Relaxed point defects in Zn2Sn2SbAs3 (C2)

Each is one defect in a periodic cell, named by the atoms that it adds and removes. Nearby atoms may have rearranged, and its site needn't be the most stable one. Unless it was free, the lattice is the bulk crystal's, which may come from another functional.

Sb in place of one Zn atom (As18Sb7Sn12Zn11, charge +2, atomic moments summing to 0.6 μB), loosely relaxed in r2SCAN+rVV10:
48
Lattice="-4.0113 8.9144 -5.3311 4.0113 8.9144 5.3311 5.3059 0 -10.6662" pbc="T T T"
As 2.789 7.056 -11.977
As 2.577 13.309 -11.901
Sb 0.857 8.939 -11.395
Sb 5.267 10.499 -10.703
Zn 3.211 11.912 -9.999
Zn 3.236 5.844 -9.846
As 1.351 10.483 -9.197
Sn 5.993 14.582 -8.734
Sn 6.033 2.866 -8.63
Sn 5.978 8.808 -8.614
As 3.896 1.364 -8.176
As 3.988 7.221 -8.007
As 3.984 13.094 -8.005
Sn 2.002 14.692 -7.46
Sn 1.891 2.85 -7.352
Sn 1.988 8.734 -7.301
As 6.576 10.326 -6.551
As -0.084 7.34 -6.524
As -0.058 13.363 -6.487
Zn 4.758 5.944 -6.082
Zn -1.893 8.912 -6.04
Zn 4.748 11.867 -6.034
Sb 2.664 4.581 -5.337
Sb 2.648 10.524 -5.299
Sb 2.556 16.418 -5.313
Zn 7.188 8.823 -4.708
Zn 0.536 5.905 -4.626
Zn 0.54 11.888 -4.61
As 5.364 7.325 -4.143
As -1.279 10.308 -4.118
As 5.367 13.273 -4.109
Sn 3.33 8.743 -3.286
Sn 3.225 2.938 -3.175
Sn 3.359 14.708 -3.235
As 1.345 7.16 -2.689
As 1.318 13.171 -2.691
As 1.316 1.268 -2.625
Sn -0.694 2.827 -2.053
Sn -0.623 8.751 -2.105
Sn -0.674 14.738 -2.069
As 3.893 10.295 -1.24
Zn 2.068 11.861 -0.774
Zn 2.125 6.01 -0.69
Sb 0.038 4.58 -0.023
Sb 0.026 16.446 -0.003
Zn 4.508 9.019 0.743
As 2.73 7.389 1.233
As 2.765 13.202 1.159

Zn in place of one As atom (As17Sb6Sn12Zn13, charge -2, atomic moments summing to 0.5 μB), relaxed in r2SCAN+rVV10:
48
Lattice="-4.0113 8.9144 -5.3311 4.0113 8.9144 5.3311 5.3059 0 -10.6662" pbc="T T T"
As 2.612 7.371 -11.904
Zn 2.543 13.229 -11.772
Zn 0.758 8.936 -11.437
Sb 5.171 10.608 -10.7
Zn 3.299 5.959 -9.98
Zn 3.065 11.984 -9.808
As 1.451 4.397 -9.444
As 1.358 10.294 -9.43
Sn 6 8.794 -8.706
Sn 5.972 14.752 -8.635
Sn 6.022 2.821 -8.467
As 3.96 1.2 -8.095
As 4.052 7.169 -7.977
As 4.022 13.16 -7.908
Sn 2.015 2.807 -7.415
Sn 1.992 8.711 -7.409
Sn 1.996 14.729 -7.371
As 6.596 10.294 -6.604
As -0.062 13.303 -6.551
As -0.062 7.299 -6.549
Zn -1.893 8.875 -6.071
Zn 4.761 5.907 -5.969
Zn 4.812 11.87 -5.989
Sb 2.67 10.487 -5.359
Sb 2.629 4.555 -5.329
Sb 2.691 16.47 -5.317
Zn 7.219 8.846 -4.692
Zn 0.518 5.919 -4.594
Zn 0.564 11.874 -4.614
As -1.293 10.312 -4.195
As 5.361 7.337 -4.101
Sn 3.334 2.831 -3.262
Sn 3.33 8.787 -3.254
Sn 3.371 14.683 -3.287
As 1.327 1.264 -2.672
As 1.325 7.199 -2.656
As 1.336 13.196 -2.71
Sn -0.677 2.844 -2.059
Sn -0.672 8.823 -2.12
Sn -0.824 14.631 -2.105
As 3.912 10.384 -1.227
Zn 2.026 11.916 -0.758
Zn 2.097 5.96 -0.678
Sb 0.014 16.415 -0.096
Sb 0.049 4.49 0.039
Zn 4.59 8.969 0.668
As 2.799 7.399 1.192
As 2.692 13.279 1.208
